Relaxed surfaces of B34S28O9 (R3)

Miller indices refer to the conventional cell with roughly a = 8.0 Å, c = 50.3 Å. A slab's termination, or an adsorbate's site, needn't be the most stable one. Unless it was free, the lattice is the bulk crystal's, which may come from another functional.

A (0001) slab (34 B, 9 O and 28 S atoms), relaxed in r2SCAN+rVV10 with the first 15 atoms held:
71
Lattice="7.9915 0 0 -3.9958 6.9208 0 0 0 27.0367" pbc="T T F"
B 0 0 13.435
O 6.66 0.382 13.435
O 0.997 0.962 13.435
O 4.331 5.577 13.435
B 5.329 0.003 13.516
B 1.333 2.305 13.516
O 0.339 3.27 13.502
B 0 4.614 13.501
B 5.325 4.614 13.516
O -1.334 4.992 13.502
O 0.995 5.58 13.502
O 4.337 0.964 13.611
B 3.996 2.307 13.613
O 2.662 2.683 13.611
O 4.988 3.274 13.611
S 6.279 0.33 6.801
S 1.142 1.318 6.801
S 3.996 2.307 6.803
S -1.142 3.296 6.8
S 1.713 4.284 6.8
S 4.566 5.273 6.801
S -0.571 6.262 6.8
B 0 0 7.643
B 2.854 0.988 7.644
B 5.709 1.978 7.644
B 0.57 2.966 7.641
B 3.424 3.955 7.644
B -1.712 4.944 7.641
B 1.142 5.932 7.641
B 0 0 9.342
B 2.853 0.987 9.343
B 5.711 1.977 9.343
B 0.569 2.964 9.34
B 3.424 3.957 9.343
B -1.713 4.946 9.34
B 1.144 5.931 9.34
S 4.568 0.658 10.181
S -0.57 1.649 10.187
S 2.282 2.636 10.181
S 5.137 3.627 10.181
S 0 4.614 10.179
S 2.853 5.603 10.187
S -2.283 6.59 10.187
S -1.141 3.296 16.847
S 1.711 4.285 16.847
S -0.571 6.261 16.847
S 6.277 0.328 16.854
S 1.141 1.321 16.854
S 3.996 2.307 16.855
S 4.57 5.272 16.854
B 0 0 17.692
B 2.855 0.987 17.691
B 5.71 1.979 17.691
B 0.57 2.969 17.694
B 3.423 3.955 17.691
B -1.709 4.943 17.694
B 1.139 5.93 17.694
B 0 0 19.391
B 2.854 0.988 19.39
B 5.709 1.978 19.39
B 0.57 2.967 19.393
B 3.424 3.955 19.39
B -1.711 4.943 19.393
B 1.141 5.931 19.393
S 4.567 0.659 20.232
S -0.571 1.648 20.233
S 2.284 2.636 20.232
S 5.137 3.625 20.232
S 0 4.614 20.237
S 2.854 5.603 20.233
S -2.283 6.591 20.233

A (0001) slab (34 B, 9 O and 28 S atoms), relaxed in r2SCAN+rVV10 with the first 21 atoms held:
71
Lattice="7.9915 0 0 -3.9958 6.9208 0 0 0 27.2448" pbc="T T F"
B 0 0 11.056
B 2.855 0.987 11.056
B 5.71 1.979 11.056
B 0.57 2.969 11.059
B 3.423 3.955 11.056
B -1.709 4.943 11.059
B 1.139 5.93 11.059
B 0 0 12.756
B 2.854 0.988 12.755
B 5.709 1.978 12.755
B 0.57 2.967 12.757
B 3.424 3.955 12.755
B -1.711 4.943 12.757
B 1.141 5.931 12.757
S 4.567 0.659 13.597
S -0.571 1.648 13.598
S 2.284 2.636 13.597
S 5.137 3.625 13.597
S 0 4.614 13.601
S 2.854 5.603 13.598
S -2.283 6.591 13.598
B 0 0 6.773
B 5.33 0 6.84
O 6.66 0.378 6.77
O 0.993 0.964 6.77
B 1.331 2.305 6.84
B -2.665 4.616 6.84
O 4.334 5.579 6.77
O 4.337 0.964 6.875
B 3.996 2.307 6.877
O 2.663 2.683 6.875
O 0.338 3.27 6.864
O 4.988 3.273 6.875
B 0 4.614 6.868
O -1.332 4.993 6.864
O 0.994 5.578 6.864
S 6.277 0.328 10.218
S 1.141 1.321 10.218
S 3.996 2.307 10.218
S -1.141 3.297 10.212
S 1.711 4.284 10.212
S 4.569 5.272 10.218
S -0.57 6.261 10.212
S 0 0 17.066
S 2.854 0.989 17.066
S 5.708 1.978 17.066
S 0.571 2.966 17.066
S 3.425 3.955 17.066
S -1.713 4.943 17.066
S 1.142 5.932 17.066
B 4.567 0.659 17.908
B -0.571 1.648 17.908
B 2.283 2.636 17.908
B 5.137 3.625 17.908
B 0 4.614 17.908
B 2.854 5.603 17.908
B -2.283 6.591 17.908
B 4.567 0.659 19.607
B -0.571 1.648 19.607
B 2.283 2.636 19.607
B 5.137 3.625 19.607
B 0 4.614 19.607
B 2.854 5.602 19.607
B -2.283 6.591 19.607
S 6.279 0.329 20.449
S 1.141 1.318 20.449
S 3.996 2.307 20.449
S -1.142 3.296 20.449
S 1.712 4.284 20.449
S 4.567 5.273 20.449
S -0.571 6.262 20.449
